Relaxed structures from a DFT study of interstitial N at the Frank partial of interstitial type in Si (Fd-3m)

They can include metastable forms and reference structures, such as a clean host or a free molecule. Learned potentials proposed many of the starting structures, and made any amorphous part.

The defect in the dipole's cell (NSi624, charge -1), relaxed in r2SCAN:
625
Lattice="20.0514 -20.3168 -0.0005 20.2121 20.3168 -0.0013 0 0 15.3992" pbc="T T T"
Si 25.355 -12.391 0.013
Si 25.373 -10.047 0.041
Si 18.649 -9.748 0.02
Si 14.112 -9.149 0.013
Si 20.9 -9.002 0.031
Si 14.136 -6.759 0.045
Si 25.569 6.783 0.035
Si 18.804 9.021 0.029
Si 25.59 9.177 0.001
Si 21.054 9.77 0.012
Si 14.324 10.053 0.046
Si 14.339 12.396 0.013
Si 27.659 -9.517 0.076
Si 27.657 -7.132 0.077
Si 20.934 -6.648 0.06
Si 29.915 -6.53 0.07
Si 23.218 -5.96 0.068
Si 16.371 -5.89 0.061
Si 29.933 -4.118 0.067
Si 23.286 -3.58 0.089
Si 16.39 -3.511 0.106
Si 25.592 -2.879 0.094
Si 11.804 -2.806 0.118
Si 18.67 -2.734 0.105
Si 25.72 -0.454 0.148
Si 21.048 2.749 0.102
Si 27.92 2.896 0.139
Si 23.326 3.527 0.089
Si 16.455 3.605 0.121
Si 23.337 5.909 0.051
Si 16.499 5.981 0.083
Si 9.775 6.56 0.117
Si 18.778 6.669 0.063
Si 12.04 7.141 0.1
Si 12.038 9.523 0.076
Si 18.728 -0.363 0.166
Si 21.009 0.377 0.151
Si 14.168 2.896 0.152
Si 9.755 4.164 0.169
Si 14.178 0.476 0.266
Si 11.917 -0.292 0.421
Si 28.028 0.416 0.427
Si 8.297 -1.338 1.481
Si 6.009 -1.137 1.612
Si 31.452 1.419 1.649
Si 33.742 -1.105 1.732
Si 5.943 1.125 1.67
Si 33.724 1.159 1.706
Si 19.756 -19.145 1.794
Si 6.395 -4.769 1.849
Si 8.512 -3.633 1.846
Si 35.848 -1.944 1.786
Si 3.83 1.954 1.763
Si 37.827 1.987 1.8
Si 22.137 16.007 1.845
Si 22.088 18.349 1.755
Si 19.942 19.159 1.785
Si 24.111 -16.062 1.879
Si 17.553 -15.987 1.868
Si 19.749 -15.199 1.875
Si 26.439 -13.252 1.937
Si 13.077 -13.181 1.896
Si 19.75 -12.866 1.909
Si 15.261 -12.214 1.909
Si 21.986 -12.14 1.921
Si 15.27 -9.857 1.936
Si 10.806 -9.561 1.907
Si 17.501 -9.007 1.948
Si 10.863 -7.187 1.896
Si 33.331 -4.729 1.896
Si 35.628 -4.245 1.876
Si 31.195 3.711 1.895
Si 6.357 4.739 1.899
Si 33.314 4.814 1.883
Si 28.835 7.23 1.913
Si 22.204 9.03 1.939
Si 28.89 9.601 1.906
Si 24.433 9.886 1.924
Si 17.711 12.153 1.917
Si 24.442 12.245 1.89
Si 19.946 12.883 1.899
Si 26.627 13.221 1.875
Si 13.252 13.262 1.933
Si 19.942 15.214 1.864
Si 28.74 -10.439 2.005
Si 22.011 -9.804 1.953
Si 24.288 -9.176 1.968
Si 30.997 -7.481 1.987
Si 24.317 -6.811 1.992
Si 17.525 -6.645 1.981
Si 26.599 -6.191 2.007
Si 12.979 -6.019 1.974
Si 19.79 -5.874 1.988
Si 26.65 -3.78 2.03
Si 12.974 -3.586 2.032
Si 19.834 -3.509 2.019
Si 22.131 -2.782 2.018
Si 15.233 -2.73 2.037
Si 17.602 2.8 2.045
Si 24.489 2.753 2.018
Si 19.89 3.529 2.022
Si 26.726 3.647 2.039
Si 19.922 5.893 1.989
Si 26.717 6.069 1.978
Si 13.108 6.207 2.027
Si 22.185 6.667 1.973
Si 15.389 6.826 2.005
Si 8.692 7.498 2.026
Si 15.413 9.189 1.972
Si 17.689 9.818 1.952
Si 10.953 10.452 1.996
Si 28.922 -3.11 2.06
Si 22.203 -0.406 2.052
Si 17.578 0.424 2.094
Si 24.507 0.352 2.064
Si 10.791 3.156 2.127
Si 13.07 3.8 2.067
Si 15.311 -0.337 2.16
Si 10.875 0.72 2.421
Si 28.86 -0.661 2.463
Si 8.825 -0.066 3.341
Si 30.882 0.094 3.459
Si 5.034 -1.927 3.562
Si 7.15 1.596 3.585
Si 20.746 -18.343 3.731
Si 32.549 -1.577 3.654
Si 2.878 -1.159 3.672
Si 36.837 -1.141 3.715
Si 2.834 1.154 3.695
Si 36.811 1.174 3.712
Si 34.661 1.95 3.658
Si 18.924 18.355 3.714
Si 20.822 -16 3.797
Si 23.041 -15.263 3.807
Si 16.461 -15.219 3.801
Si 16.423 -12.897 3.831
Si 23.073 -12.949 3.844
Si 18.637 -12.094 3.838
Si 11.952 -10.219 3.835
Si 9.714 -6.535 3.812
Si 5.19 -4.217 3.765
Si 9.736 -4.147 3.794
Si 32.255 -3.869 3.82
Si 7.441 3.881 3.82
Si 29.956 4.191 3.832
Si 34.505 4.244 3.802
Si 29.98 6.575 3.834
Si 32.113 7.735 3.823
Si 27.747 10.251 3.834
Si 21.059 12.111 3.827
Si 27.797 12.614 3.807
Si 23.273 12.919 3.812
Si 16.618 12.958 3.839
Si 23.233 15.241 3.775
Si 16.646 15.273 3.804
Si 18.863 16.012 3.785
Si 25.354 -12.392 3.863
Si 25.372 -10.049 3.891
Si 18.645 -9.753 3.87
Si 27.657 -9.52 3.926
Si 14.11 -9.152 3.864
Si 20.895 -9.007 3.881
Si 27.657 -7.137 3.929
Si 14.136 -6.76 3.895
Si 20.925 -6.656 3.911
Si 29.92 -6.553 3.928
Si 23.205 -5.969 3.92
Si 16.371 -5.891 3.909
Si 23.254 -3.592 3.948
Si 18.671 -2.735 3.947
Si 21.044 2.749 3.948
Si 23.319 3.527 3.936
Si 23.334 5.91 3.901
Si 16.498 5.98 3.931
Si 18.777 6.669 3.911
Si 25.561 6.798 3.896
Si 12.041 7.143 3.946
Si 18.804 9.02 3.878
Si 25.586 9.186 3.858
Si 12.038 9.526 3.919
Si 21.053 9.77 3.861
Si 14.324 10.056 3.893
Si 14.338 12.399 3.859
Si 29.94 -4.154 3.95
Si 16.391 -3.511 3.952
Si 25.54 -2.882 3.962
Si 11.804 -2.806 3.967
Si 18.733 -0.363 3.997
Si 21.018 0.376 3.971
Si 27.89 2.847 3.97
Si 14.168 2.894 3.999
Si 16.454 3.605 3.967
Si 9.756 4.164 4.017
Si 9.776 6.561 3.965
Si 25.533 -0.459 4.074
Si 14.177 0.475 4.111
Si 11.917 -0.292 4.268
Si 27.779 0.332 4.276
Si 8.301 -1.337 5.33
Si 6.013 -1.136 5.462
Si 5.954 1.125 5.52
Si 31.364 1.344 5.462
Si 35.836 -1.943 5.641
Si 33.726 -1.111 5.595
Si 33.653 1.15 5.55
Si 3.845 1.954 5.612
Si 22.079 18.35 5.606
Si 19.929 19.159 5.638
Si 19.717 -19.146 5.653
Si 24.113 -16.062 5.729
Si 17.547 -15.994 5.722
Si 19.744 -15.205 5.727
Si 13.066 -13.2 5.747
Si 10.866 -7.188 5.746
Si 6.396 -4.766 5.699
Si 33.333 -4.735 5.746
Si 35.627 -4.247 5.727
Si 8.513 -3.632 5.697
Si 37.774 1.978 5.664
Si 31.174 3.654 5.733
Si 6.358 4.739 5.748
Si 33.292 4.788 5.731
Si 24.44 12.25 5.742
Si 19.945 12.883 5.749
Si 26.625 13.224 5.726
Si 19.94 15.215 5.714
Si 22.135 16.007 5.695
Si 26.439 -13.253 5.786
Si 19.743 -12.872 5.76
Si 15.25 -12.225 5.758
Si 21.98 -12.147 5.771
Si 15.263 -9.867 5.786
Si 22.004 -9.811 5.803
Si 10.805 -9.563 5.758
Si 24.281 -9.186 5.817
Si 17.493 -9.016 5.798
Si 31.002 -7.5 5.839
Si 24.305 -6.823 5.841
Si 17.515 -6.654 5.831
Si 12.98 -6.018 5.823
Si 19.777 -5.883 5.839
Si 19.919 5.893 5.838
Si 26.716 6.049 5.821
Si 22.18 6.668 5.821
Si 28.834 7.214 5.769
Si 22.201 9.031 5.789
Si 15.414 9.188 5.819
Si 28.895 9.59 5.759
Si 17.69 9.818 5.8
Si 24.428 9.894 5.777
Si 10.956 10.438 5.846
Si 17.71 12.154 5.765
Si 13.254 13.255 5.783
Si 28.74 -10.444 5.854
Si 26.586 -6.207 5.856
Si 26.623 -3.8 5.878
Si 12.976 -3.586 5.881
Si 19.812 -3.52 5.871
Si 28.901 -3.158 5.909
Si 22.097 -2.792 5.874
Si 15.234 -2.729 5.885
Si 22.105 -0.416 5.919
Si 24.357 0.35 5.949
Si 17.578 0.424 5.933
Si 24.46 2.746 5.872
Si 17.598 2.8 5.893
Si 19.884 3.529 5.869
Si 26.712 3.617 5.876
Si 13.072 3.798 5.915
Si 13.11 6.203 5.873
Si 15.391 6.825 5.853
Si 8.693 7.494 5.875
Si 15.312 -0.336 6.003
Si 10.792 3.156 5.976
Si 28.824 -0.719 6.222
Si 10.88 0.719 6.271
Si 8.831 -0.067 7.192
Si 30.806 0.051 7.324
Si 5.034 -1.927 7.41
Si 7.156 1.595 7.437
Si 32.511 -1.59 7.507
Si 2.878 -1.16 7.519
Si 2.841 1.153 7.535
Si 34.55 1.922 7.538
Si 20.755 -18.345 7.565
Si 20.823 -16.002 7.645
Si 5.19 -4.217 7.615
Si 9.74 -4.147 7.643
Si 36.82 -1.143 7.573
Si 36.731 1.17 7.576
Si 23.232 15.242 7.625
Si 18.862 16.012 7.635
Si 18.911 18.357 7.568
Si 23.041 -15.265 7.657
Si 16.444 -15.233 7.651
Si 23.071 -12.952 7.693
Si 16.411 -12.908 7.681
Si 25.352 -12.398 7.712
Si 18.627 -12.103 7.688
Si 11.951 -10.226 7.683
Si 25.367 -10.056 7.74
Si 18.637 -9.761 7.72
Si 14.106 -9.154 7.713
Si 20.887 -9.016 7.73
Si 14.133 -6.763 7.745
Si 9.715 -6.534 7.66
Si 32.249 -3.885 7.669
Si 7.442 3.881 7.669
Si 29.952 4.15 7.68
Si 34.482 4.224 7.653
Si 23.326 5.912 7.75
Si 29.987 6.543 7.684
Si 25.556 6.792 7.736
Si 32.106 7.727 7.672
Si 18.804 9.019 7.728
Si 25.587 9.182 7.702
Si 21.053 9.769 7.712
Si 14.326 10.05 7.741
Si 27.745 10.252 7.678
Si 21.058 12.111 7.677
Si 14.342 12.393 7.707
Si 27.799 12.614 7.654
Si 23.271 12.921 7.663
Si 16.62 12.957 7.688
Si 16.648 15.272 7.654
Si 27.653 -9.531 7.775
Si 27.65 -7.151 7.776
Si 20.914 -6.665 7.76
Si 29.917 -6.58 7.774
Si 23.192 -5.981 7.769
Si 16.365 -5.894 7.76
Si 29.935 -4.187 7.79
Si 23.232 -3.606 7.796
Si 16.382 -3.515 7.804
Si 25.514 -2.899 7.806
Si 11.807 -2.804 7.817
Si 18.657 -2.738 7.801
Si 20.954 0.377 7.833
Si 21.028 2.749 7.799
Si 27.875 2.815 7.799
Si 23.301 3.532 7.786
Si 16.456 3.604 7.819
Si 16.499 5.979 7.782
Si 9.777 6.558 7.815
Si 18.778 6.668 7.762
Si 12.044 7.132 7.793
Si 12.044 9.508 7.764
Si 25.461 -0.479 7.89
Si 18.693 -0.366 7.855
Si 14.169 2.896 7.85
Si 9.757 4.162 7.867
Si 27.698 0.288 8.001
Si 14.185 0.477 7.963
Si 11.924 -0.291 8.119
Si 8.302 -1.338 9.18
Si 6.014 -1.136 9.31
Si 5.953 1.125 9.367
Si 31.181 1.243 9.43
Si 19.733 -19.148 9.481
Si 6.396 -4.768 9.548
Si 8.514 -3.633 9.545
Si 35.804 -1.938 9.495
Si 33.681 -1.119 9.456
Si 33.518 1.137 9.453
Si 3.843 1.953 9.457
Si 37.795 1.977 9.479
Si 22.135 16.007 9.545
Si 22.081 18.349 9.454
Si 19.932 19.158 9.484
Si 24.112 -16.064 9.578
Si 17.547 -15.996 9.567
Si 19.743 -15.206 9.574
Si 26.437 -13.257 9.636
Si 13.058 -13.211 9.595
Si 19.742 -12.875 9.608
Si 15.243 -12.23 9.607
Si 21.978 -12.15 9.62
Si 15.261 -9.87 9.635
Si 10.803 -9.563 9.603
Si 17.49 -9.018 9.648
Si 10.865 -7.189 9.594
Si 33.339 -4.746 9.593
Si 35.627 -4.247 9.575
Si 31.16 3.597 9.591
Si 6.357 4.736 9.598
Si 33.271 4.774 9.579
Si 28.829 7.213 9.603
Si 22.202 9.03 9.64
Si 28.893 9.588 9.6
Si 24.431 9.888 9.625
Si 17.71 12.153 9.616
Si 24.442 12.246 9.591
Si 19.945 12.883 9.599
Si 13.257 13.246 9.63
Si 26.626 13.223 9.573
Si 19.94 15.215 9.563
Si 28.738 -10.451 9.703
Si 22 -9.816 9.652
Si 24.276 -9.194 9.666
Si 31.012 -7.539 9.67
Si 24.296 -6.833 9.689
Si 17.512 -6.656 9.681
Si 26.577 -6.224 9.702
Si 12.979 -6.018 9.673
Si 19.773 -5.887 9.689
Si 26.609 -3.818 9.716
Si 12.975 -3.585 9.732
Si 19.804 -3.524 9.722
Si 28.89 -3.191 9.723
Si 22.087 -2.796 9.723
Si 15.233 -2.729 9.739
Si 24.448 2.743 9.712
Si 17.598 2.8 9.748
Si 19.885 3.529 9.727
Si 26.702 3.617 9.703
Si 19.92 5.893 9.691
Si 26.711 6.045 9.658
Si 13.11 6.205 9.727
Si 22.181 6.667 9.675
Si 15.391 6.825 9.705
Si 8.691 7.489 9.724
Si 15.414 9.188 9.671
Si 17.689 9.817 9.651
Si 10.96 10.412 9.688
Si 22.072 -0.419 9.758
Si 24.307 0.348 9.769
Si 17.575 0.424 9.802
Si 10.792 3.156 9.827
Si 13.072 3.799 9.767
Si 28.743 -0.741 9.9
Si 15.31 -0.335 9.864
Si 10.88 0.72 10.121
Si 8.83 -0.067 11.041
Si 5.036 -1.928 11.257
Si 7.154 1.595 11.287
Si 34.625 1.94 11.329
Si 20.752 -18.344 11.406
Si 32.524 -1.609 11.4
Si 2.88 -1.16 11.366
Si 36.82 -1.145 11.415
Si 2.839 1.154 11.381
Si 36.784 1.171 11.391
Si 18.912 18.356 11.412
Si 20.822 -16.002 11.493
Si 23.04 -15.267 11.506
Si 16.451 -15.226 11.495
Si 23.07 -12.954 11.542
Si 16.416 -12.903 11.526
Si 18.631 -12.1 11.536
Si 11.95 -10.222 11.528
Si 9.715 -6.535 11.508
Si 5.19 -4.217 11.463
Si 9.738 -4.148 11.493
Si 32.262 -3.905 11.519
Si 30.713 -0.091 11.458
Si 7.442 3.881 11.52
Si 29.945 4.171 11.515
Si 34.492 4.235 11.489
Si 29.978 6.56 11.52
Si 32.105 7.732 11.518
Si 27.746 10.249 11.523
Si 21.058 12.111 11.526
Si 27.798 12.612 11.501
Si 23.272 12.919 11.511
Si 16.618 12.957 11.538
Si 23.233 15.241 11.474
Si 16.647 15.271 11.503
Si 18.862 16.011 11.485
Si 25.35 -12.401 11.562
Si 25.365 -10.06 11.589
Si 18.639 -9.759 11.569
Si 27.65 -9.537 11.624
Si 14.108 -9.152 11.561
Si 20.889 -9.015 11.581
Si 27.65 -7.161 11.621
Si 14.134 -6.761 11.594
Si 20.914 -6.665 11.61
Si 29.928 -6.634 11.591
Si 23.192 -5.983 11.617
Si 16.368 -5.892 11.611
Si 29.957 -4.273 11.568
Si 23.232 -3.61 11.642
Si 25.511 -2.907 11.643
Si 27.866 2.828 11.624
Si 23.317 3.527 11.643
Si 23.333 5.908 11.602
Si 16.498 5.98 11.634
Si 18.778 6.669 11.614
Si 25.565 6.783 11.585
Si 12.042 7.139 11.649
Si 18.804 9.02 11.579
Si 25.59 9.176 11.551
Si 12.04 9.519 11.625
Si 21.053 9.769 11.562
Si 14.325 10.052 11.594
Si 14.34 12.396 11.561
Si 16.387 -3.513 11.656
Si 11.805 -2.805 11.668
Si 18.665 -2.736 11.656
Si 25.405 -0.488 11.684
Si 18.718 -0.364 11.72
Si 27.599 0.307 11.683
Si 20.994 0.376 11.709
Si 21.04 2.748 11.654
Si 14.168 2.896 11.703
Si 16.455 3.605 11.672
Si 9.756 4.163 11.718
Si 9.776 6.559 11.666
Si 14.18 0.477 11.818
Si 11.919 -0.291 11.972
Si 8.301 -1.337 13.03
Si 29.04 -0.857 13.117
Si 6.012 -1.137 13.16
Si 5.95 1.125 13.216
Si 31.497 1.415 13.211
Si 19.738 -19.146 13.328
Si 33.727 -1.116 13.319
Si 33.752 1.149 13.28
Si 3.839 1.954 13.306
Si 37.802 1.983 13.322
Si 22.084 18.349 13.3
Si 19.936 19.159 13.327
Si 24.112 -16.062 13.428
Si 17.55 -15.991 13.414
Si 19.746 -15.202 13.423
Si 13.073 -13.184 13.44
Si 10.864 -7.188 13.443
Si 6.395 -4.769 13.397
Si 35.63 -4.251 13.428
Si 8.513 -3.633 13.395
Si 28.946 -3.253 13.448
Si 35.836 -1.948 13.352
Si 31.183 3.7 13.431
Si 6.357 4.738 13.449
Si 33.301 4.811 13.422
Si 28.892 9.594 13.449
Si 24.442 12.245 13.439
Si 19.945 12.883 13.448
Si 26.626 13.222 13.422
Si 19.941 15.214 13.412
Si 22.135 16.007 13.394
Si 26.438 -13.254 13.487
Si 19.746 -12.87 13.457
Si 15.257 -12.217 13.456
Si 21.982 -12.146 13.47
Si 15.267 -9.86 13.484
Si 22.006 -9.81 13.502
Si 10.806 -9.563 13.452
Si 24.282 -9.187 13.516
Si 17.497 -9.011 13.498
Si 31.001 -7.498 13.543
Si 24.309 -6.824 13.537
Si 17.52 -6.649 13.531
Si 26.59 -6.212 13.546
Si 12.979 -6.019 13.522
Si 19.784 -5.878 13.541
Si 33.336 -4.742 13.452
Si 26.644 -3.807 13.547
Si 19.922 5.893 13.541
Si 26.726 6.038 13.51
Si 22.184 6.667 13.524
Si 28.835 7.219 13.453
Si 22.203 9.03 13.489
Si 15.413 9.189 13.522
Si 17.689 9.818 13.501
Si 24.433 9.886 13.473
Si 17.71 12.154 13.466
Si 13.254 13.251 13.488
Si 28.739 -10.444 13.556
Si 12.975 -3.586 13.582
Si 19.823 -3.514 13.575
Si 22.114 -2.787 13.579
Si 15.234 -2.729 13.589
Si 22.156 -0.411 13.637
Si 24.484 2.744 13.57
Si 17.601 2.8 13.598
Si 19.889 3.529 13.577
Si 26.74 3.601 13.573
Si 13.071 3.8 13.618
Si 13.109 6.206 13.579
Si 15.39 6.826 13.555
Si 8.692 7.494 13.576
Si 10.955 10.44 13.552
Si 15.312 -0.336 13.714
Si 24.436 0.347 13.663
Si 17.579 0.424 13.653
Si 10.791 3.156 13.678
Si 10.875 0.72 13.973
N 29.229 -0.218 14.73
Si 8.824 -0.066 14.892
Si 5.034 -1.928 15.107
Si 30.899 0.213 15.1
Si 7.146 1.595 15.138
Si 32.498 -1.561 15.231
Si 2.878 -1.159 15.216
Si 2.838 1.154 15.232
Si 34.704 1.961 15.209
Si 20.751 -18.342 15.259
Si 20.824 -15.999 15.343
Si 16.46 -15.215 15.346
Si 5.19 -4.218 15.313
Si 9.736 -4.148 15.343
Si 36.852 -1.14 15.264
Si 36.844 1.175 15.263
Si 34.502 4.251 15.341
Si 23.233 15.241 15.323
Si 18.865 16.01 15.335
Si 18.935 18.354 15.262
Si 23.042 -15.263 15.356
Si 16.425 -12.893 15.378
Si 23.074 -12.948 15.392
Si 18.64 -12.09 15.387
Si 11.953 -10.214 15.381
Si 9.715 -6.536 15.359
Si 32.253 -3.864 15.367
Si 7.441 3.881 15.37
Si 29.976 4.215 15.381
Si 29.987 6.591 15.379
Si 32.119 7.743 15.37
Si 27.747 10.25 15.375
Si 21.059 12.111 15.376
Si 27.796 12.613 15.352
Si 23.273 12.919 15.361
Si 16.619 12.956 15.389
Si 16.649 15.27 15.355
